Relaxed structures from a DFT study of the reaction O-Hf(NEtMe)3* + tBuOH → O-Hf(NEtMe)2(OtBu)* + HNEtMe (co-reactant's ligand exchange; following O-H* + Hf(NEtMe)4 → O-Hf(NEtMe)3* + HNEtMe; the grafted Hf is bonded to one O and one OH of the surface) on α-cristobalite SiO2(101) with 4.9 single silanols per nm²

They can include metastable forms and reference structures, such as a clean host or a free molecule. Learned potentials proposed many of the starting structures, and made any amorphous part.

A slab (C10H40HfN2O65Si32), relaxed in r2SCAN+rVV10 with the first 40 atoms held:
150
Lattice="12.8567 0 0 -2.0524 12.6918 0 0 0 27.5" pbc="T T F"
H 7.08 2.814 6
H 3.353 5.987 6
H -0.375 9.16 6
H 8.755 12.333 6
H 1.73 0.184 6.474
H 10.859 3.357 6.474
H 7.132 6.53 6.474
H 3.405 9.703 6.474
O 5.86 1.102 7.332
O 2.133 4.275 7.332
O 11.262 7.448 7.332
O 7.535 10.621 7.332
Si 6.589 2.542 7.355
Si 2.862 5.715 7.355
Si -0.866 8.888 7.355
Si 8.264 12.061 7.355
Si 2.254 0.295 7.843
O 9.267 0.518 7.773
Si 11.383 3.467 7.843
O 5.539 3.691 7.773
Si 7.656 6.64 7.843
O 1.812 6.864 7.773
Si 3.929 9.813 7.843
O 10.941 10.037 7.773
O 0 2.816 7.898
O 9.129 5.989 7.898
O 5.402 9.162 7.898
O 1.675 12.335 7.898
Si 5.232 0.017 8.345
O 2.383 1.84 8.29
Si 1.505 3.19 8.345
O 11.512 5.013 8.29
Si 10.634 6.363 8.345
O 7.785 8.186 8.29
Si 6.907 9.536 8.345
O 4.058 11.358 8.29
O 7.806 2.577 8.414
O 4.078 5.75 8.414
O 0.351 8.923 8.414
O 9.481 12.096 8.414
Si 5.38 4.895 8.848
Si 1.651 8.064 8.849
Si 9.106 1.719 8.856
O 10.407 2.675 8.864
O 6.68 5.851 8.862
O 2.951 9.021 8.863
Si 10.78 11.237 8.855
O -0.776 12.193 8.863
O 5.227 0.651 9.828
O 1.52 3.82 9.83
O 10.653 7.005 9.824
O 6.925 10.193 9.818
O 5.207 4.328 10.348
O 1.465 7.455 10.332
O 8.923 1.154 10.363
O 10.581 10.661 10.351
O 9.185 5.353 11.243
O 5.429 8.559 11.216
Si 4.546 0.456 11.278
O 0.047 2.172 11.254
Si 0.84 3.586 11.27
Si 9.975 6.768 11.262
Si 6.243 9.958 11.255
O 1.685 11.748 11.297
O 3.579 1.705 11.599
O -0.178 4.802 11.586
O 8.956 7.978 11.588
O 5.237 11.175 11.6
Si 9.387 1.373 11.901
Si 5.663 4.579 11.88
Si 1.925 7.706 11.863
Si 11.059 10.863 11.889
O 3.397 7.103 12.146
O -0.336 10.24 12.133
O 10.852 0.761 12.176
O 7.121 3.954 12.171
O 5.8 6.152 12.225
O 2.042 9.278 12.18
O 9.493 2.939 12.276
O -1.685 12.431 12.261
O 5.736 0.477 12.381
Si 12.408 1.123 12.394
O 1.976 3.608 12.418
Si 8.672 4.323 12.391
O 11.129 6.785 12.396
Si 4.939 7.51 12.357
O 7.397 9.958 12.388
Si 1.209 10.651 12.407
Si -0.397 5.926 12.734
Si 8.721 9.095 12.739
Si 4.994 12.308 12.727
Si 3.341 2.806 12.773
O 4.578 3.851 12.822
O 0.869 6.927 12.814
O 9.99 10.091 12.834
O 8.324 0.595 12.851
O 5.178 8.207 13.816
O -0.202 1.79 13.862
O 8.915 5.012 13.85
O 1.499 11.22 13.867
H 6.089 8.176 14.141
H 0.704 1.738 14.197
O 3.079 2.124 14.208
H 9.826 4.977 14.174
O -0.732 5.206 14.158
O 8.363 8.364 14.152
H 4.923 10.625 14.241
O 4.657 11.554 14.156
H -0.329 4.347 14.323
H 8.724 7.482 14.297
H 3.823 1.652 14.673
H 2.015 8.537 14.712
H 7.029 2.433 15.03
H 5.557 3.413 15.066
H -1.019 10.828 15.167
O 5.014 0.83 15.526
Hf 2.541 11.57 15.517
H 2.161 0.312 15.641
C 6.268 2.864 15.684
H 10.686 12.068 15.687
C 1.859 8.393 15.783
H 1.55 7.358 15.932
C -1.326 11.453 16.008
H 1.037 9.04 16.098
H 3.913 7.978 16.209
N 3.632 10.043 16.348
H 6.754 3.572 16.358
H 5.656 9.436 16.444
C 5.566 1.764 16.47
C 3.139 8.684 16.543
C -0.162 12.329 16.463
H 7.385 0.637 16.745
H 3.699 2.84 16.686
H 5.384 11.16 16.724
H -1.676 10.799 16.809
C 4.968 10.168 16.898
N 1.025 11.577 16.859
H 1.57 0.29 17.292
C 4.427 2.327 17.316
C 6.567 1.029 17.352
H 2.989 8.491 17.619
H 3.92 1.516 17.843
H 6.08 0.202 17.88
H 4.984 9.987 17.983
H 6.991 1.698 18.103
H 4.81 3.039 18.05
H 0.088 10.158 18.138
C 0.882 10.917 18.136
H 1.814 10.42 18.406
H 0.64 11.639 18.931

A slab (C10H40HfN2O65Si32), relaxed in r2SCAN+rVV10 with the first 40 atoms held:
150
Lattice="12.8567 0 0 -2.0524 12.6918 0 0 0 27.5" pbc="T T F"
H 7.08 2.814 6
H 3.353 5.987 6
H -0.375 9.16 6
H 8.755 12.333 6
H 1.73 0.184 6.474
H 10.859 3.357 6.474
H 7.132 6.53 6.474
H 3.405 9.703 6.474
O 5.86 1.102 7.332
O 2.133 4.275 7.332
O 11.262 7.448 7.332
O 7.535 10.621 7.332
Si 6.589 2.542 7.355
Si 2.862 5.715 7.355
Si -0.866 8.888 7.355
Si 8.264 12.061 7.355
Si 2.254 0.295 7.843
O 9.267 0.518 7.773
Si 11.383 3.467 7.843
O 5.539 3.691 7.773
Si 7.656 6.64 7.843
O 1.812 6.864 7.773
Si 3.929 9.813 7.843
O 10.941 10.037 7.773
O 0 2.816 7.898
O 9.129 5.989 7.898
O 5.402 9.162 7.898
O 1.675 12.335 7.898
Si 5.232 0.017 8.345
O 2.383 1.84 8.29
Si 1.505 3.19 8.345
O 11.512 5.013 8.29
Si 10.634 6.363 8.345
O 7.785 8.186 8.29
Si 6.907 9.536 8.345
O 4.058 11.358 8.29
O 7.806 2.577 8.414
O 4.078 5.75 8.414
O 0.351 8.923 8.414
O 9.481 12.096 8.414
Si 1.65 8.063 8.85
Si 9.106 1.719 8.854
O 10.407 2.676 8.864
Si 5.379 4.894 8.852
O 6.68 5.85 8.862
O 2.952 9.021 8.863
Si 10.78 11.237 8.854
O -0.776 12.194 8.863
O 5.227 0.66 9.823
O 1.519 3.83 9.824
O 10.652 7.005 9.824
O 6.919 10.189 9.821
O 1.465 7.456 10.334
O 8.931 1.149 10.359
O 5.204 4.328 10.355
O 10.584 10.661 10.351
O 9.187 5.355 11.246
O 5.443 8.546 11.23
Si 4.549 0.459 11.272
O 0.06 2.178 11.256
Si 0.845 3.596 11.266
Si 9.976 6.771 11.264
Si 6.244 9.952 11.261
O 1.7 11.745 11.286
O 3.57 1.698 11.597
O -0.177 4.808 11.586
O 8.957 7.98 11.591
O 5.23 11.162 11.609
Si 9.399 1.369 11.896
Si 5.665 4.564 11.889
Si 1.927 7.706 11.865
Si 11.068 10.866 11.886
O 3.398 7.098 12.147
O -0.326 10.242 12.127
O 10.866 0.763 12.173
O 7.128 3.945 12.17
O 5.793 6.135 12.245
O 2.05 9.277 12.18
O 9.502 2.936 12.268
O -1.673 12.434 12.256
O 5.745 0.492 12.368
Si 12.422 1.126 12.394
O 1.992 3.631 12.402
Si 8.678 4.317 12.389
O 11.13 6.79 12.397
Si 4.94 7.499 12.369
O 7.403 9.964 12.389
Si 1.22 10.652 12.399
Si -0.396 5.931 12.736
Si 8.728 9.102 12.74
Si 4.996 12.313 12.721
O 8.337 0.585 12.839
Si 3.334 2.799 12.772
O 4.599 3.813 12.84
O 0.87 6.932 12.819
O 9.999 10.094 12.831
O 5.17 8.194 13.83
O -0.185 1.791 13.862
O 8.92 4.998 13.853
O 1.514 11.231 13.854
H 0.727 1.755 14.186
O 3.021 2.113 14.194
H 9.832 4.966 14.175
O -0.733 5.208 14.159
H 6.081 8.17 14.155
O 8.371 8.377 14.157
O 4.64 11.59 14.159
H -0.325 4.352 14.327
H 8.749 7.505 14.316
H 4.91 10.667 14.277
H 3.762 1.691 14.708
H 2.238 8.512 14.742
H 7.114 2.282 14.909
H -1.046 10.65 15.134
H 5.05 3.585 15.417
H 2.044 0.2 15.493
Hf 2.506 11.631 15.522
H 10.609 11.881 15.55
O 4.964 0.894 15.562
C 2.031 8.395 15.808
H 7.605 0.919 15.924
C 7.113 1.894 15.93
C -1.392 11.317 15.927
H 1.771 7.35 15.982
H 1.159 9.006 16.057
H 4.086 8.135 16.344
C -0.266 12.256 16.349
C 5.681 1.781 16.44
C 5.01 3.15 16.416
N 3.643 10.176 16.407
H 7.697 2.572 16.555
C 3.249 8.791 16.622
H 5.715 9.762 16.553
H 3.964 3.072 16.721
H 11.118 10.703 16.76
H 5.281 11.458 16.779
N 0.94 11.571 16.8
C 4.952 10.434 16.977
H 1.43 0.25 17.136
H 5.521 3.827 17.104
H 3.059 8.614 17.694
H 6.09 0.218 17.896
C 5.63 1.209 17.855
H 0.054 10.144 18.107
H 4.965 10.286 18.067
C 0.8 10.951 18.097
H 4.594 1.118 18.185
H 1.753 10.524 18.411
H 6.168 1.852 18.555
H 0.492 11.685 18.857

A slab (C10H40HfN2O65Si32), relaxed in r2SCAN+rVV10 with the first 40 atoms held:
150
Lattice="12.8567 0 0 -2.0524 12.6918 0 0 0 27.5" pbc="T T F"
H 7.08 2.814 6
H 3.353 5.987 6
H -0.375 9.16 6
H 8.755 12.333 6
H 1.73 0.184 6.474
H 10.859 3.357 6.474
H 7.132 6.53 6.474
H 3.405 9.703 6.474
O 5.86 1.102 7.332
O 2.133 4.275 7.332
O 11.262 7.448 7.332
O 7.535 10.621 7.332
Si 6.589 2.542 7.355
Si 2.862 5.715 7.355
Si -0.866 8.888 7.355
Si 8.264 12.061 7.355
Si 2.254 0.295 7.843
O 9.267 0.518 7.773
Si 11.383 3.467 7.843
O 5.539 3.691 7.773
Si 7.656 6.64 7.843
O 1.812 6.864 7.773
Si 3.929 9.813 7.843
O 10.941 10.037 7.773
O 0 2.816 7.898
O 9.129 5.989 7.898
O 5.402 9.162 7.898
O 1.675 12.335 7.898
Si 5.232 0.017 8.345
O 2.383 1.84 8.29
Si 1.505 3.19 8.345
O 11.512 5.013 8.29
Si 10.634 6.363 8.345
O 7.785 8.186 8.29
Si 6.907 9.536 8.345
O 4.058 11.358 8.29
O 7.806 2.577 8.414
O 4.078 5.75 8.414
O 0.351 8.923 8.414
O 9.481 12.096 8.414
Si 5.38 4.893 8.848
Si 9.106 1.718 8.856
O 10.407 2.676 8.864
O 6.68 5.851 8.863
Si 1.651 8.064 8.852
O 2.951 9.022 8.863
Si 10.778 11.237 8.852
O -0.775 12.192 8.864
O 5.229 0.66 9.825
O 1.52 3.824 9.827
O 10.657 7.002 9.825
O 6.925 10.203 9.814
O 5.204 4.316 10.345
O 1.477 7.463 10.342
O 10.559 10.66 10.344
O 8.928 1.15 10.363
O 5.455 8.541 11.193
Si 4.555 0.451 11.277
O 0.065 2.17 11.262
Si 0.851 3.588 11.272
O 9.214 5.336 11.252
Si 9.99 6.758 11.268
Si 6.251 9.951 11.25
O 1.7 11.738 11.273
O 3.581 1.69 11.619
O -0.166 4.803 11.595
O 8.963 7.959 11.598
O 5.231 11.148 11.618
Si 9.397 1.355 11.903
Si 5.675 4.56 11.874
Si 1.943 7.71 11.875
Si 11.06 10.854 11.873
O -0.334 10.218 12.072
O 10.866 0.749 12.171
O 7.137 3.938 12.154
O 5.814 6.134 12.211
O 3.418 7.111 12.157
O 2.054 9.28 12.202
O 9.503 2.919 12.289
Si 4.969 7.5 12.342
O -1.672 12.419 12.254
O 5.746 0.466 12.376
Si 12.423 1.112 12.393
O 1.998 3.623 12.407
Si 8.685 4.305 12.392
O 11.149 6.789 12.398
O 7.412 9.955 12.376
Si 1.2 10.646 12.375
Si -0.38 5.93 12.741
Si 8.731 9.09 12.736
Si 4.997 12.291 12.738
O 8.338 0.568 12.849
Si 3.348 2.804 12.783
O 4.604 3.83 12.831
O 0.891 6.928 12.829
O 10.005 10.078 12.831
O 5.246 8.199 13.792
O 1.43 11.24 13.835
O -0.186 1.771 13.864
O 8.914 4.993 13.855
H 6.169 8.183 14.087
H 0.725 1.74 14.188
O 3.055 2.148 14.221
H 9.822 4.958 14.185
O -0.719 5.215 14.168
O 8.358 8.371 14.153
O 4.648 11.558 14.175
H -0.3 4.366 14.347
H 8.734 7.499 14.318
H 4.912 10.631 14.268
H 3.789 1.662 14.699
H 5.938 3.212 15.002
H 7.246 2.021 15.077
H 3.224 8.128 15.155
H -1.172 10.815 15.189
H 1.723 9.005 15.421
H 2.081 0.284 15.534
O 4.928 0.811 15.495
Hf 2.431 11.551 15.508
H 10.578 12.125 15.629
C 6.526 2.586 15.675
C 2.669 8.711 15.903
C -1.457 11.501 15.989
N 3.419 9.93 16.23
H 5.259 8.897 16.334
C 5.615 1.638 16.445
H 7.079 3.237 16.356
C -0.262 12.36 16.393
H 3.984 3.051 16.603
H 1.744 6.96 16.746
H 7.173 0.176 16.764
H 11.028 10.909 16.828
N 0.899 11.588 16.828
C 4.691 9.672 16.868
H 5.3 10.579 16.887
C 2.343 7.807 17.086
H 1.496 0.376 17.185
C 4.577 2.408 17.256
C 6.433 0.724 17.353
H 3.251 7.405 17.538
H 3.904 1.71 17.758
H 5.775 0.011 17.868
H 1.782 8.339 17.855
H 4.583 9.334 17.907
H 5.06 3.034 18.008
H 6.964 1.289 18.121
C 0.727 10.995 18.134
H -0.056 10.224 18.157
H 1.659 10.53 18.458
H 0.452 11.757 18.88

A slab (C10H40HfN2O65Si32), relaxed in r2SCAN+rVV10 with the first 40 atoms held:
150
Lattice="12.8567 0 0 -2.0524 12.6918 0 0 0 27.5" pbc="T T F"
H 7.08 2.814 6
H 3.353 5.987 6
H -0.375 9.16 6
H 8.755 12.333 6
H 1.73 0.184 6.474
H 10.859 3.357 6.474
H 7.132 6.53 6.474
H 3.405 9.703 6.474
O 5.86 1.102 7.332
O 2.133 4.275 7.332
O 11.262 7.448 7.332
O 7.535 10.621 7.332
Si 6.589 2.542 7.355
Si 2.862 5.715 7.355
Si -0.866 8.888 7.355
Si 8.264 12.061 7.355
Si 2.254 0.294 7.843
O 9.266 0.518 7.774
Si 11.383 3.467 7.843
O 5.539 3.691 7.774
Si 7.656 6.64 7.843
O 1.812 6.864 7.774
Si 3.929 9.813 7.843
O 10.942 10.037 7.774
O 0 2.816 7.898
O 9.129 5.989 7.898
O 5.402 9.162 7.898
O 1.675 12.335 7.898
Si 5.232 0.017 8.345
O 2.383 1.84 8.29
Si 1.505 3.19 8.345
O 11.512 5.013 8.29
Si 10.634 6.363 8.345
O 7.785 8.186 8.29
Si 6.907 9.536 8.345
O 4.058 11.358 8.29
O 7.806 2.577 8.414
O 4.078 5.75 8.414
O 0.351 8.923 8.414
O 9.48 12.096 8.414
Si 5.38 4.895 8.849
Si 1.651 8.064 8.849
Si 9.106 1.719 8.855
O 10.407 2.676 8.865
O 6.68 5.852 8.862
O 2.951 9.021 8.863
Si 10.78 11.237 8.854
O -0.776 12.194 8.863
O 5.23 0.655 9.826
O 1.519 3.823 9.829
O 10.648 7.005 9.825
O 6.922 10.195 9.818
O 5.208 4.327 10.349
O 1.467 7.455 10.332
O 10.585 10.659 10.35
O 8.927 1.147 10.36
O 5.429 8.567 11.224
Si 4.546 0.464 11.274
O 0.037 2.188 11.26
Si 0.837 3.598 11.27
O 9.176 5.368 11.255
Si 9.971 6.78 11.266
Si 6.24 9.967 11.256
O 1.684 11.758 11.294
O 3.577 1.714 11.591
O -0.175 4.82 11.585
O 8.959 7.995 11.592
O 5.234 11.184 11.601
Si 9.391 1.375 11.897
Si 5.665 4.58 11.882
Si 1.928 7.713 11.863
Si 11.065 10.872 11.885
O -0.332 10.247 12.137
O 10.853 0.761 12.181
O 7.121 3.953 12.177
O 5.8 6.154 12.221
O 3.398 7.108 12.152
O 2.048 9.287 12.17
O -1.677 12.442 12.243
O 9.499 2.944 12.256
O 5.732 0.489 12.38
Si 12.409 1.128 12.394
O 1.975 3.617 12.417
Si 8.673 4.323 12.394
O 11.127 6.797 12.399
Si 4.941 7.512 12.361
O 7.396 9.974 12.388
Si 1.215 10.658 12.404
Si -0.397 5.942 12.734
Si 8.723 9.116 12.739
Si 4.992 12.321 12.725
O 8.323 0.607 12.849
Si 3.338 2.811 12.768
O 4.578 3.852 12.824
O 0.869 6.944 12.817
O 9.993 10.109 12.834
O 5.182 8.199 13.824
O -0.195 1.779 13.867
O 8.921 4.987 13.862
O 1.512 11.224 13.863
H 6.094 8.17 14.146
H 0.715 1.733 14.193
O 3.069 2.122 14.198
H 9.835 4.955 14.179
O -0.732 5.224 14.159
O 8.359 8.397 14.157
O 4.652 11.576 14.158
H -0.295 4.387 14.347
H 4.933 10.654 14.261
H 8.78 7.553 14.351
H 3.811 1.654 14.669
H 2.158 8.516 14.697
H 5.455 3.443 15.126
H -1.012 10.743 15.148
H 6.969 2.529 15.159
Hf 2.54 11.583 15.522
H 2.127 0.256 15.598
O 4.999 0.842 15.562
H 10.67 11.977 15.631
C 6.16 2.926 15.776
C 1.961 8.379 15.762
H 1.671 7.339 15.913
H 1.111 9.009 16.038
C -1.338 11.379 15.974
H 4.009 8.03 16.268
N 3.655 10.086 16.372
C -0.191 12.28 16.427
C 5.471 1.796 16.532
H 6.582 3.654 16.473
H 5.697 9.55 16.515
C 3.203 8.715 16.568
H 3.552 2.789 16.671
H -1.689 10.735 16.783
H 5.361 11.268 16.756
N 1.005 11.554 16.841
H 7.325 0.747 16.889
C 4.977 10.265 16.944
H 1.523 0.245 17.245
C 4.276 2.308 17.33
C 6.462 1.101 17.456
H 3.019 8.526 17.639
H 3.785 1.476 17.839
H 5.988 0.252 17.961
H 4.98 10.106 18.032
H 4.598 3.036 18.077
H 0.089 10.106 18.105
C 0.859 10.89 18.117
H 6.821 1.788 18.226
H 1.801 10.423 18.404
H 0.58 11.604 18.906
